Relaxed structures from a DFT study of Ni on Al's site in ScAl7N8 (Cm)

They can include metastable forms and reference structures, such as a clean host or a free molecule. Learned potentials proposed many of the starting structures, and made any amorphous part.

A periodic cell (Al27N32NiSc4, charge +3), relaxed in r2SCAN:
64
Lattice="-5.0116 6.3218 5.4805 5.0116 6.3218 -5.4805 -5.0257 6.3218 -5.484" pbc="T T T"
Al 0.045 11 -8.266
N -0.647 9.497 -7.423
Al -2.531 9.482 -7.333
Al -2.521 12.647 -7.313
N -0.519 12.671 -7.317
Al -2.636 15.78 -7.339
N 2 6.33 -5.453
Sc 4.962 6.332 -5.471
N -3.033 9.487 -5.464
Sc -0.033 9.483 -5.485
N 2.066 9.466 -5.464
Al -4.945 9.555 -5.48
N -2.954 12.647 -5.488
Al -4.997 15.8 -5.464
N -3.018 15.799 -5.48
Al 0.022 6.311 -5.446
Al -2.489 7.877 -4.598
N -0.619 7.8 -4.493
Al 2.439 7.913 -4.499
N -5.615 10.974 -4.492
Al -2.464 11.086 -4.541
N -0.584 11.166 -4.501
Al -2.479 14.209 -4.522
N -5.611 14.325 -4.489
N -5.616 17.291 -4.517
N -5.623 8.078 -4.38
Al -4.948 11.109 -2.777
N -3.085 4.704 -2.727
Al 0.01 4.751 -2.736
N 1.929 4.759 -2.72
Ni -5.018 7.917 -2.726
N -3.142 7.898 -2.723
Al -0.022 7.876 -2.734
N 1.878 7.872 -2.713
N -3.076 11.055 -2.724
Al 0.016 11.081 -2.73
Al -4.989 14.238 -2.733
N -3.089 14.232 -2.719
N -5.666 9.426 -2.064
N -0.677 6.32 -1.946
N -0.621 12.64 -1.924
Al -2.442 3.138 -1.817
N -0.522 3.149 -1.798
Al -2.546 6.256 -1.806
Al -2.451 9.529 -1.789
N -0.549 9.473 -1.831
Al -7.483 12.636 -1.821
N -5.554 12.624 -1.81
Al -2.507 12.653 -1.838
N -3.035 6.319 0.03
Sc -0.025 6.345 -0.008
Sc -5.063 9.471 -0.013
N -2.995 9.481 0.003
N -8.018 12.636 -0.002
Al -4.957 6.344 0.09
Al -2.485 11.038 0.945
Al -7.493 11.079 0.937
Al -2.48 4.723 0.952
N -5.601 7.828 1.008
Al -2.473 7.924 0.955
N -5.602 11.137 0.981
N -3.077 4.741 2.76
Al -4.968 7.885 2.761
N -3.068 7.884 2.763

A periodic cell (Al27N32NiSc4, charge +3, atomic moments summing to 1.7 μB), relaxed in r2SCAN:
64
Lattice="-5.0116 6.3218 5.4805 5.0116 6.3218 -5.4805 -5.0257 6.3218 -5.484" pbc="T T T"
Al 0.05 10.995 -8.251
N -0.634 9.48 -7.423
Al -2.598 15.794 -7.35
Al -2.519 9.483 -7.334
Al -2.481 12.646 -7.32
N -0.478 12.644 -7.295
Al 0.037 6.312 -5.452
N 2.016 6.339 -5.453
N -3.022 9.494 -5.466
Sc -0.029 9.485 -5.479
N 2.064 9.477 -5.472
Al -4.945 9.561 -5.482
N -2.925 12.653 -5.491
Al -4.981 15.801 -5.469
N -3.002 15.802 -5.489
Sc 4.971 6.336 -5.445
Al -2.484 7.878 -4.598
N -0.613 7.798 -4.495
Al 2.468 7.929 -4.51
N -5.604 10.999 -4.502
Al -2.455 11.085 -4.532
N -0.578 11.166 -4.483
Al -2.469 14.22 -4.524
N -5.594 14.318 -4.497
N -5.608 17.282 -4.509
N -5.602 8.107 -4.406
Al 0.023 4.748 -2.754
Al -4.949 11.11 -2.776
N -3.075 4.706 -2.734
N 1.945 4.762 -2.719
Ni -5.004 7.907 -2.723
N -3.122 7.897 -2.722
Al 0.005 7.881 -2.742
N 1.909 7.878 -2.716
N -3.068 11.06 -2.723
Al 0.027 11.082 -2.715
Al -4.982 14.233 -2.735
N -3.078 14.235 -2.723
N -5.645 9.461 -2.069
N -0.663 6.319 -1.966
N -0.61 12.647 -1.91
Al -2.437 3.144 -1.819
N -0.514 3.162 -1.804
Al -2.537 6.259 -1.814
Al -2.444 9.527 -1.793
N -0.537 9.469 -1.831
Al -7.474 12.64 -1.825
N -5.544 12.628 -1.812
Al -2.497 12.658 -1.837
N -3.018 6.322 0.028
Sc -0.006 6.346 -0.034
Sc -5.053 9.458 -0.028
N -2.982 9.482 0.002
N -8.009 12.637 -0.005
Al -4.948 6.329 0.084
Al -2.481 11.041 0.944
Al -7.479 11.081 0.931
Al -2.47 4.725 0.952
N -5.587 7.814 1.013
Al -2.458 7.927 0.952
N -5.587 11.134 0.964
N -3.072 4.748 2.757
Al -4.96 7.891 2.77
N -3.061 7.889 2.758

A periodic cell (Al27N32NiSc4, charge -3), relaxed in r2SCAN:
64
Lattice="-5.0116 6.3218 5.4805 5.0116 6.3218 -5.4805 -5.0257 6.3218 -5.484" pbc="T T T"
Al 0.024 11.044 -8.203
N -0.628 9.422 -7.48
Al -2.499 9.482 -7.366
Al -2.403 12.634 -7.305
Al -2.508 15.773 -7.347
N -0.58 12.411 -7.157
N -2.964 9.521 -5.514
Sc -0.128 9.514 -5.505
N 1.936 9.521 -5.509
N -2.973 12.645 -5.46
N -3.042 15.78 -5.456
Al -4.961 9.452 -5.395
Al 0.018 12.607 -5.438
Al -4.983 15.82 -5.441
Sc -4.96 6.415 -5.317
N -0.583 7.799 -4.531
Al -2.539 7.872 -4.497
Al 2.396 7.917 -4.545
N -5.622 10.984 -4.521
Al -2.46 11.091 -4.519
Al -2.461 14.197 -4.532
N -5.6 14.307 -4.513
N -5.616 17.292 -4.486
N -0.597 11.159 -4.399
Ni -4.626 8.061 -3.222
Al 0.039 4.724 -2.756
Al -4.981 10.985 -2.761
Al -4.971 14.207 -2.756
N -3.063 4.706 -2.742
N 1.933 4.744 -2.744
Al -0.06 7.871 -2.733
N 1.866 7.863 -2.704
N -3.062 11.064 -2.709
Al 0.04 11.097 -2.669
N -3.061 14.226 -2.717
N -2.76 7.927 -2.643
N -0.613 6.259 -1.943
N -5.697 9.535 -1.942
Al -7.438 12.616 -1.852
N -5.532 12.629 -1.877
N -0.599 12.652 -1.855
Al -2.441 3.158 -1.807
N -0.519 3.159 -1.821
Al -2.519 6.31 -1.839
Al -2.403 9.496 -1.803
N -0.483 9.505 -1.784
Al -2.483 12.644 -1.802
Sc -5.016 9.412 -0.099
N -3.028 6.312 0.032
Sc -0.002 6.309 -0.024
N -2.93 9.485 0.011
N -7.866 12.602 -0.042
Al -5.043 12.612 -0.006
N -3.11 12.613 0.004
N -0.84 1.727 0.816
Al -2.483 4.706 0.936
Al -2.457 7.911 0.93
Al -7.45 11.05 0.926
Al -2.471 11.06 0.936
N -5.601 7.783 1.012
N -5.579 11.096 0.964
N -3.081 4.747 2.743
N -3.074 7.874 2.744
Al -4.99 7.872 2.776

A periodic cell (Al27N32NiSc4, charge -2, atomic moments summing to 1 μB), relaxed in r2SCAN:
64
Lattice="-5.0116 6.3218 5.4805 5.0116 6.3218 -5.4805 -5.0257 6.3218 -5.484" pbc="T T T"
Al 0.025 11.018 -8.218
N -0.637 9.434 -7.444
Al -2.513 9.473 -7.339
Al -2.426 12.617 -7.31
Al -2.533 15.812 -7.337
N -0.574 12.431 -7.211
N 1.971 6.308 -5.469
Al -4.99 9.476 -5.458
N -3.023 9.483 -5.48
Sc -0.032 9.504 -5.5
N 2.034 9.499 -5.494
N -2.976 12.637 -5.477
Al -4.998 15.806 -5.458
N -3.056 15.791 -5.462
Sc -5.015 6.36 -5.4
N -5.654 8.03 -4.585
N -0.55 7.804 -4.532
Al -2.449 7.882 -4.534
Al 2.556 7.924 -4.54
N -5.605 10.987 -4.524
Al -2.468 11.078 -4.535
N -0.596 11.152 -4.455
Al -2.473 14.198 -4.543
N -5.605 14.307 -4.507
N -5.618 17.272 -4.489
Al 0.031 4.736 -2.773
Al 0.012 7.872 -2.751
Al -4.992 11.05 -2.757
Al -4.98 14.224 -2.751
N -3.067 4.709 -2.746
N 1.929 4.733 -2.741
N -2.895 7.912 -2.741
N 1.929 7.873 -2.721
N -3.075 11.051 -2.724
Al 0.023 11.089 -2.711
N -3.072 14.229 -2.723
Ni -4.938 7.868 -2.568
N -0.611 6.288 -1.966
Al -2.517 6.328 -1.869
N -5.731 9.629 -1.932
N -0.614 12.642 -1.896
N -5.539 12.658 -1.851
Al -2.434 3.159 -1.827
N -0.522 3.163 -1.843
Al -2.428 9.459 -1.841
N -0.496 9.483 -1.818
Al -7.453 12.635 -1.837
Al -2.493 12.637 -1.828
Sc -5.011 9.4 -0.103
Al -4.986 6.313 0.012
N -3.018 6.315 0.009
Sc -0.011 6.321 -0.034
N -2.922 9.476 -0.013
N -7.933 12.639 -0.014
Al -4.985 12.619 0.001
Al -2.464 4.726 0.937
Al -2.462 7.91 0.929
Al -2.467 11.037 0.934
Al -7.455 11.062 0.921
N -5.578 11.115 0.948
N -5.617 7.778 1.008
N -3.096 4.771 2.739
N -3.078 7.881 2.745
Al -4.991 7.872 2.755

A periodic cell (Al27N32NiSc4, atomic moments summing to 2.6 μB), relaxed in r2SCAN:
64
Lattice="-5.0116 6.3218 5.4805 5.0116 6.3218 -5.4805 -5.0257 6.3218 -5.484" pbc="T T T"
Al 0.027 11.036 -8.223
N -0.635 9.478 -7.423
Al -2.518 9.486 -7.33
Al -2.448 12.648 -7.311
N -0.535 12.595 -7.276
Al -2.548 15.8 -7.332
Sc -5.03 6.33 -5.464
N -2.955 6.324 -5.484
Al 0.027 6.319 -5.459
N 1.981 6.325 -5.461
Al -4.977 9.501 -5.459
N -3.03 9.489 -5.47
Sc -0.014 9.49 -5.485
N 2.059 9.487 -5.481
N -2.958 12.646 -5.484
Al -4.993 15.807 -5.458
N -3.038 15.804 -5.467
N -0.587 7.811 -4.505
Al -2.47 7.89 -4.545
Al 2.528 7.921 -4.524
N -5.624 8.021 -4.507
N -5.604 10.983 -4.503
Al -2.467 11.085 -4.537
N -0.588 11.159 -4.485
Al -2.471 14.209 -4.537
N -5.606 14.319 -4.498
N -5.61 17.29 -4.496
N -3.079 4.721 -2.73
Al 0.027 4.759 -2.74
N 1.935 4.758 -2.724
Ni -4.995 7.922 -2.728
N -3.031 7.915 -2.726
Al 0.007 7.881 -2.737
N 1.914 7.884 -2.721
Al -4.98 11.056 -2.75
N -3.078 11.057 -2.724
Al 0.025 11.089 -2.726
Al -4.988 14.241 -2.739
N -3.079 14.239 -2.725
N -5.675 9.51 -1.953
N -0.638 6.316 -1.943
N -0.623 12.649 -1.922
Al -2.437 3.16 -1.824
N -0.52 3.164 -1.822
Al -2.525 6.314 -1.841
Al -2.441 9.491 -1.825
N -0.523 9.487 -1.823
Al -7.461 12.643 -1.829
N -5.542 12.645 -1.829
Al -2.507 12.65 -1.837
Al -4.978 6.324 0.038
N -3.029 6.323 0.019
Sc -0.006 6.329 -0.01
Sc -5.025 9.47 -0.021
N -2.951 9.484 -0.004
Al -2.462 4.729 0.945
Al -2.463 7.92 0.944
Al -2.468 11.048 0.945
Al -7.478 11.077 0.938
N -5.6 7.81 0.995
N -5.594 11.146 0.977
N -3.079 4.759 2.754
Al -4.981 7.886 2.753
N -3.072 7.889 2.757

A periodic cell (Al27N32NiSc4, charge +2, atomic moments summing to 0.9 μB), relaxed in r2SCAN:
64
Lattice="-5.0116 6.3218 5.4805 5.0116 6.3218 -5.4805 -5.0257 6.3218 -5.484" pbc="T T T"
Al 0.047 11.004 -8.243
N -0.636 9.488 -7.416
Al -2.518 9.486 -7.327
N -0.491 12.638 -7.296
Al -2.477 12.65 -7.314
Al -2.593 15.798 -7.348
N -2.988 6.321 -5.482
Al 0.031 6.322 -5.45
N 2.009 6.345 -5.451
N -3.031 9.498 -5.461
Sc -0.017 9.493 -5.48
N 2.072 9.486 -5.469
Al -4.956 9.568 -5.471
N -2.933 12.656 -5.492
Al -4.988 15.81 -5.462
N -3.008 15.808 -5.487
Sc 4.983 6.344 -5.449
Al -2.482 7.889 -4.589
N -0.61 7.81 -4.493
Al 2.48 7.937 -4.507
N -5.602 11.018 -4.512
Al -2.455 11.094 -4.539
N -0.579 11.169 -4.487
Al -2.466 14.216 -4.527
N -5.603 14.332 -4.494
N -5.606 17.297 -4.507
N -5.607 8.098 -4.412
Al -4.955 11.11 -2.787
N -3.075 4.709 -2.731
Al 0.019 4.758 -2.74
N 1.939 4.765 -2.716
Ni -5.015 7.912 -2.722
N -3.118 7.898 -2.719
Al 0.002 7.882 -2.738
N 1.908 7.883 -2.715
N -3.071 11.063 -2.724
Al 0.025 11.092 -2.723
Al -4.986 14.243 -2.735
N -3.08 14.239 -2.723
N -5.649 9.466 -2.061
N -0.667 6.328 -1.957
N -0.612 12.652 -1.909
Al -2.435 3.15 -1.82
N -0.516 3.161 -1.803
Al -2.54 6.272 -1.814
Al -2.446 9.528 -1.797
N -0.537 9.478 -1.829
Al -7.47 12.646 -1.824
N -5.544 12.632 -1.813
Al -2.498 12.661 -1.837
N -3.031 6.33 0.027
Sc 0.001 6.362 -0.026
Sc -5.047 9.471 -0.027
N -2.979 9.491 0.003
Al -4.955 6.336 0.078
Al -2.462 4.743 0.947
Al -2.475 11.049 0.949
Al -7.478 11.083 0.937
N -5.589 7.829 1.004
Al -2.464 7.928 0.953
N -5.588 11.142 0.972
N -3.071 4.754 2.757
Al -4.965 7.893 2.763
N -3.065 7.893 2.763

A periodic cell (Al27N32NiSc4, charge +2, atomic moments summing to 2.6 μB), relaxed in r2SCAN:
64
Lattice="-5.0116 6.3218 5.4805 5.0116 6.3218 -5.4805 -5.0257 6.3218 -5.484" pbc="T T T"
Al 0.038 11.006 -8.245
N -0.64 9.481 -7.426
Al -2.587 15.796 -7.351
Al -2.521 9.479 -7.332
Al -2.476 12.641 -7.324
N -0.513 12.627 -7.313
N -2.99 6.323 -5.475
Al 0.033 6.312 -5.45
N 1.996 6.326 -5.46
Al -4.958 9.531 -5.478
N -3.031 9.488 -5.46
Sc -0.03 9.486 -5.487
N 2.049 9.483 -5.479
N -2.934 12.647 -5.493
Al -4.977 15.802 -5.467
N -3.003 15.805 -5.485
Sc 4.976 6.34 -5.442
Al -2.472 7.884 -4.568
N -0.6 7.801 -4.493
Al 2.464 7.922 -4.525
N -5.615 10.968 -4.488
Al -2.452 11.084 -4.535
N -0.576 11.165 -4.488
Al -2.467 14.214 -4.532
N -5.594 14.314 -4.503
N -5.606 17.283 -4.511
N -5.657 8.079 -4.428
Al -4.945 11.11 -2.763
N -3.079 4.72 -2.731
Al 0.026 4.748 -2.745
N 1.94 4.755 -2.724
Ni -4.986 7.921 -2.727
N -3.074 7.931 -2.697
Al 0.006 7.882 -2.732
N 1.913 7.88 -2.721
N -3.062 11.061 -2.724
Al 0.03 11.09 -2.72
Al -4.986 14.24 -2.737
N -3.079 14.236 -2.726
N -5.645 9.488 -2.057
N -0.644 6.314 -1.946
N -0.61 12.65 -1.907
Al -2.442 3.152 -1.821
N -0.522 3.155 -1.809
Al -2.518 6.284 -1.819
Al -2.424 9.52 -1.794
N -0.52 9.483 -1.825
Al -7.472 12.645 -1.821
N -5.546 12.635 -1.814
Al -2.496 12.658 -1.836
N -3.024 6.322 0.022
Sc 0 6.328 -0.016
Sc -5.043 9.458 -0.031
N -2.974 9.483 0.003
Al -4.959 6.327 0.058
Al -2.482 4.724 0.949
Al -2.458 7.923 0.948
Al -2.475 11.039 0.944
Al -7.478 11.082 0.936
N -5.589 7.814 0.999
N -5.589 11.13 0.969
N -3.071 4.755 2.758
Al -4.964 7.886 2.759
N -3.063 7.887 2.757

A periodic cell (Al27N32NiSc4, charge +3), relaxed in r2SCAN:
64
Lattice="-5.0116 6.3218 5.4805 5.0116 6.3218 -5.4805 -5.0257 6.3218 -5.484" pbc="T T T"
Al 0.015 11.057 -8.211
N -0.62 9.496 -7.405
Al -2.507 9.473 -7.323
Al -2.428 12.642 -7.294
N -0.518 12.642 -7.306
Ni 0.016 6.32 -5.476
N 1.942 6.32 -5.475
Al -4.98 9.482 -5.463
N -3.006 9.466 -5.461
Sc -0.038 9.471 -5.476
N 2.033 9.489 -5.485
N -2.987 12.643 -5.487
Al -4.979 15.802 -5.462
N -3.005 15.818 -5.462
N -0.577 7.666 -4.482
Al -2.557 7.86 -4.543
N -5.617 7.993 -4.506
Al 2.544 7.968 -4.516
N -5.611 10.962 -4.481
Al -2.469 11.086 -4.55
N -0.577 11.149 -4.503
Al -2.469 14.199 -4.549
N -5.611 14.322 -4.481
N -5.617 17.291 -4.506
N -3.076 4.732 -2.737
N 1.957 4.75 -2.717
Al 0.087 4.764 -2.668
Al -4.996 7.905 -2.731
N -3.076 7.909 -2.737
Al 0.087 7.876 -2.668
N 1.957 7.891 -2.718
Al -4.956 10.985 -2.745
N -3.074 11.036 -2.736
Al 0.028 11.077 -2.739
N -3.074 14.248 -2.735
Al -4.956 14.299 -2.745
N -0.632 6.32 -1.969
N -5.631 9.466 -1.926
Al -2.534 12.642 -1.91
N -0.655 12.643 -1.946
Al -2.448 3.168 -1.828
N -0.521 3.171 -1.837
Al -2.533 6.32 -1.844
Al -7.518 9.49 -1.843
Al -2.448 9.472 -1.828
N -0.52 9.469 -1.837
Al -7.509 12.642 -1.825
N -5.517 12.642 -1.81
Al -4.962 6.319 0.018
N -3.008 6.32 0.011
Sc -0.045 6.32 0.005
Sc -5.049 9.491 0.004
N -2.978 9.473 -0.005
N -7.998 12.642 -0.017
Sc -0.02 12.642 -0.016
Al -2.481 4.729 0.944
Al -2.481 7.91 0.945
Al -7.569 11.103 0.937
N -5.588 7.812 0.977
Al -2.468 10.993 0.965
N -5.589 11.297 0.998
Al -4.983 7.886 2.741
N -3.066 4.757 2.762
N -3.066 7.883 2.763

A periodic cell (Al27N32NiSc4, charge +1, atomic moments summing to 1.7 μB), relaxed in r2SCAN:
64
Lattice="-5.0116 6.3218 5.4805 5.0116 6.3218 -5.4805 -5.0257 6.3218 -5.484" pbc="T T T"
Al 0.008 11.069 -8.215
N -0.642 9.507 -7.418
Al -2.529 9.494 -7.335
Al -2.451 12.661 -7.31
N -0.543 12.662 -7.317
Ni 0.029 6.339 -5.469
N 2.033 6.34 -5.481
Al -5.002 9.502 -5.468
N -3.038 9.49 -5.473
Sc -0.044 9.463 -5.489
N 2.026 9.496 -5.489
Sc -5.041 12.663 -5.457
N -2.963 12.661 -5.489
Al -5 15.822 -5.465
N -3.034 15.83 -5.473
Al -2.478 11.092 -4.551
N -0.635 7.729 -4.469
Al -2.556 7.877 -4.546
N -5.612 8.019 -4.502
Al 2.546 7.953 -4.534
N -5.629 10.976 -4.5
N -0.593 11.156 -4.52
Al -2.477 14.228 -4.549
N -5.629 14.347 -4.5
N -5.614 17.304 -4.501
Al -4.992 11.042 -2.752
Al 0.017 11.095 -2.757
Al -4.993 14.281 -2.752
N -3.096 4.752 -2.729
Al 0.036 4.803 -2.687
N 1.929 4.772 -2.728
Al -5.002 7.931 -2.735
N -3.094 7.929 -2.729
Al 0.035 7.876 -2.687
N 1.929 7.907 -2.73
N -3.093 11.062 -2.742
N -3.093 14.261 -2.741
N -0.651 12.66 -1.98
N -0.641 6.34 -1.905
Al -7.539 9.507 -1.854
N -5.652 9.494 -1.937
N -5.566 12.663 -1.861
Al -2.531 12.66 -1.881
Al -2.464 3.181 -1.834
N -0.542 3.186 -1.845
Al -2.529 6.34 -1.835
Al -2.462 9.498 -1.833
N -0.539 9.495 -1.843
Al -7.498 12.663 -1.837
Al -4.994 6.339 0.01
N -3.048 6.339 0.012
Sc -5.053 9.538 -0.008
N -2.984 9.506 -0.008
N -8.04 12.662 -0.026
Sc -0.073 12.66 -0.03
Al -2.49 4.745 0.934
Al -2.489 7.935 0.932
Al -7.569 11.125 0.934
Al -2.468 11.051 0.945
N -5.604 7.844 0.961
N -5.641 11.272 1.014
N -3.089 4.771 2.748
Al -4.997 7.905 2.726
N -3.091 7.909 2.746

A periodic cell (Al27N32NiSc4, charge -2, atomic moments summing to 1 μB), relaxed in r2SCAN:
64
Lattice="-5.0116 6.3218 5.4805 5.0116 6.3218 -5.4805 -5.0257 6.3218 -5.484" pbc="T T T"
Al -0.011 11.024 -8.191
N -0.688 9.467 -7.429
Al -2.557 9.461 -7.324
Al -2.483 12.625 -7.305
N -0.573 12.626 -7.3
Al -2.555 15.791 -7.324
Ni 0.106 6.493 -5.569
Sc -0.032 9.34 -5.491
Al -5.023 9.453 -5.457
N -3.085 9.467 -5.472
N 2.055 9.46 -5.477
N -2.971 12.627 -5.474
Al -0.007 12.623 -5.455
N -3.079 15.79 -5.473
Sc -5.048 12.627 -5.432
Al -5.017 15.799 -5.442
Al -2.54 7.855 -4.52
Al 2.533 7.889 -4.542
N -5.61 7.993 -4.463
N -5.642 10.929 -4.517
Al -2.478 11.041 -4.546
N -0.601 11.108 -4.528
Al -2.479 14.213 -4.547
N -5.639 14.321 -4.503
N -5.61 17.264 -4.463
N -0.719 7.863 -4.359
Al -0.005 11.05 -2.762
N -3.125 4.716 -2.692
N 1.903 4.742 -2.714
Al -0.018 4.755 -2.728
Al -5.028 7.908 -2.708
N -3.134 7.899 -2.682
Al -0.016 7.866 -2.701
N 1.903 7.869 -2.716
Al -5.031 11.025 -2.748
N -3.106 11.022 -2.739
Al -5.027 14.213 -2.717
N -3.101 14.228 -2.744
N -5.626 12.606 -2.018
N -0.643 12.625 -2.01
N -0.654 6.305 -1.873
N -5.694 9.471 -1.943
Al -2.465 3.138 -1.822
N -0.552 3.129 -1.81
Al -2.538 6.306 -1.82
Al -2.469 9.472 -1.81
N -0.556 9.485 -1.791
Al -7.491 12.619 -1.832
Al -2.537 12.627 -1.848
N -3.065 6.307 0.031
N -2.97 9.479 0.014
Sc -5.059 9.57 0.007
N -8.068 12.631 -0.016
N -2.79 12.623 0.004
Sc -0.141 12.628 -0.022
Al -2.496 4.7 0.942
Al -2.492 7.911 0.947
Al -7.524 11.085 0.949
N -5.613 7.815 0.953
Al -2.477 11.043 0.952
N -5.702 11.089 1.075
N -3.12 4.722 2.744
Al -5.014 7.877 2.719
N -3.117 7.881 2.749

A periodic cell (Al27N32NiSc4, charge -2, atomic moments summing to 0.9 μB), relaxed in r2SCAN:
64
Lattice="-5.0116 6.3218 5.4805 5.0116 6.3218 -5.4805 -5.0257 6.3218 -5.484" pbc="T T T"
Al 0.039 11.021 -8.2
N -0.636 9.458 -7.436
Al -2.51 9.466 -7.341
Al -2.439 12.63 -7.322
N -0.53 12.629 -7.319
Al -2.51 15.792 -7.34
Sc -0.009 9.35 -5.487
Al -4.968 9.459 -5.475
N -3.032 9.471 -5.492
N 2.077 9.45 -5.487
Sc -5.002 12.63 -5.451
N -2.924 12.628 -5.488
Al -4.965 15.801 -5.474
N -3.028 15.789 -5.489
Al -2.434 11.044 -4.561
N -0.557 11.11 -4.551
Al -2.435 14.211 -4.561
Al -2.511 7.843 -4.544
Al 2.594 7.892 -4.546
N -5.552 8.026 -4.463
N -5.605 10.931 -4.542
N -5.603 14.329 -4.543
N -5.549 17.233 -4.463
N -0.676 7.839 -4.397
Al -4.985 11.026 -2.78
N -3.066 11.027 -2.756
Al 0.044 11.055 -2.782
Al -4.986 14.233 -2.778
N -3.066 14.233 -2.757
N -3.08 4.718 -2.697
N 1.948 4.746 -2.732
Al 0.029 4.759 -2.734
Al -4.976 7.916 -2.718
N -3.086 7.9 -2.694
Al 0.027 7.86 -2.73
N 1.946 7.87 -2.731
N -5.605 12.629 -2.093
N -0.593 12.63 -2.058
N -5.648 9.482 -1.953
N -0.607 6.307 -1.887
Al -2.488 12.63 -1.858
Al -2.426 3.141 -1.83
N -0.513 3.131 -1.827
Al -2.491 6.31 -1.833
Al -2.427 9.474 -1.829
N -0.514 9.486 -1.823
Al -7.476 12.628 -1.837
Ni -5.278 12.655 -0.187
Al -4.974 6.307 0.005
N -3.024 6.309 0.017
N -2.935 9.489 -0.006
Sc -5.02 9.58 -0.002
N -8.09 12.631 -0.026
N -2.582 12.63 -0.004
Sc -0.191 12.629 -0.032
Al -2.458 4.7 0.926
N -5.57 7.824 0.93
Al -2.457 7.917 0.928
Al -2.415 11.046 0.936
Al -7.516 11.098 0.934
N -5.678 11.113 1.072
N -3.075 4.72 2.729
Al -4.967 7.881 2.698
N -3.074 7.893 2.73

A periodic cell (Al27N32NiSc4, charge -3), relaxed in r2SCAN:
64
Lattice="-5.0116 6.3218 5.4805 5.0116 6.3218 -5.4805 -5.0257 6.3218 -5.484" pbc="T T T"
Al 0.018 11.026 -8.193
N -0.618 9.452 -7.42
Al -2.488 9.457 -7.319
Al -2.417 12.635 -7.303
N -0.513 12.643 -7.302
N 2.443 6.37 -5.52
Sc 0.02 9.331 -5.476
Al -4.948 9.465 -5.461
N -3.014 9.463 -5.473
N 2.11 9.471 -5.478
N -2.898 12.64 -5.47
Al -4.995 15.812 -5.466
N -3.062 15.797 -5.483
Sc -4.976 12.633 -5.432
Ni 0.483 6.069 -5.139
Al -2.412 11.042 -4.558
N -0.535 11.115 -4.553
Al -2.412 14.244 -4.563
Al -2.462 7.828 -4.546
Al 2.61 7.922 -4.528
N -5.574 10.934 -4.52
N -5.574 14.328 -4.526
N -5.581 17.261 -4.461
N -0.64 7.817 -4.416
N -5.533 8.031 -4.445
N -3.04 11.027 -2.756
Al 0.066 11.057 -2.784
Al -4.977 14.214 -2.751
N -3.046 14.249 -2.757
N -3.105 4.723 -2.677
N 1.986 4.735 -2.678
Al 0.06 4.792 -2.749
Al 0.056 7.842 -2.749
Al -4.957 7.932 -2.7
N -3.065 7.894 -2.699
N 1.98 7.886 -2.707
Al -4.974 11.062 -2.732
N -5.597 12.643 -2.065
N -0.575 12.637 -2.065
N -0.596 6.317 -1.863
N -5.628 9.493 -1.93
Al -2.469 12.642 -1.889
N -0.492 3.141 -1.812
Al -2.405 3.157 -1.824
Al -2.479 6.308 -1.824
Al -7.502 9.486 -1.832
Al -2.394 9.466 -1.835
N -0.487 9.488 -1.833
Al -7.425 12.636 -1.825
Al -4.957 6.327 0.022
N -3.004 6.307 0.031
N -2.853 9.449 -0.016
Sc -4.943 9.68 0.005
N -8.076 12.639 -0.032
Sc -0.187 12.645 -0.035
Al -2.427 4.709 0.944
N -5.544 7.862 0.926
Al -2.423 7.908 0.94
Al -7.565 11.098 0.942
Al -2.495 11.071 0.922
N -5.774 11.093 1.119
N -3.056 4.727 2.739
Al -4.95 7.901 2.696
N -3.059 7.898 2.736

A periodic cell (Al27N32NiSc4, charge -3), relaxed in r2SCAN:
64
Lattice="-5.0116 6.3218 5.4805 5.0116 6.3218 -5.4805 -5.0257 6.3218 -5.484" pbc="T T T"
Al 0.039 11.044 -8.19
N -0.632 9.489 -7.416
Al -2.503 9.479 -7.319
N -0.526 12.639 -7.298
Al -2.436 12.652 -7.3
N -3.089 6.343 -5.481
N 2.44 6.336 -5.469
Sc -0.006 9.359 -5.466
N -3.027 9.493 -5.471
N 2.084 9.471 -5.464
N -2.919 12.653 -5.468
Al -4.97 15.83 -5.471
N -3.04 15.809 -5.479
Al -4.96 9.477 -5.427
Sc -4.999 12.648 -5.395
Al -2.486 7.859 -4.531
Al 2.598 7.911 -4.525
N -5.548 8.029 -4.454
N -5.591 10.945 -4.487
Al -2.43 11.065 -4.541
N -0.553 11.131 -4.54
Al -2.418 14.246 -4.548
N -5.602 14.367 -4.538
N -5.56 17.258 -4.45
N -0.665 7.841 -4.416
Al 0.043 11.08 -2.77
Al -4.973 14.291 -2.781
N -3.085 4.738 -2.677
Al 0.05 4.762 -2.661
N 1.961 4.762 -2.702
Al -4.964 7.906 -2.717
N -3.07 7.907 -2.679
Al 0.019 7.864 -2.739
N 1.937 7.88 -2.719
N -3.055 11.039 -2.745
Al -4.996 11.058 -2.661
N -3.054 14.267 -2.741
N -5.607 12.723 -2.141
N -0.604 12.652 -2.051
N -5.668 9.431 -1.985
N -0.505 3.14 -1.771
Al -2.415 3.169 -1.808
Al -2.48 6.319 -1.812
N -0.595 6.329 -1.842
Al -7.52 9.484 -1.845
Al -2.419 9.492 -1.817
N -0.508 9.505 -1.821
Al -7.44 12.637 -1.8
Al -2.507 12.645 -1.839
Ni -5.297 12.205 -0.296
Al -4.971 6.334 0.028
N -3.016 6.322 0.04
N -2.917 9.496 0.003
Sc -5.015 9.656 -0.048
Sc -0.193 12.651 -0.027
N -5.561 7.854 0.94
Al -2.456 7.938 0.948
Al -7.489 11.12 0.93
Al -2.438 11.068 0.941
Al -2.441 4.716 0.959
N -5.686 11.059 1.199
Al -4.968 7.908 2.708
N -3.077 4.74 2.751
N -3.077 7.914 2.751
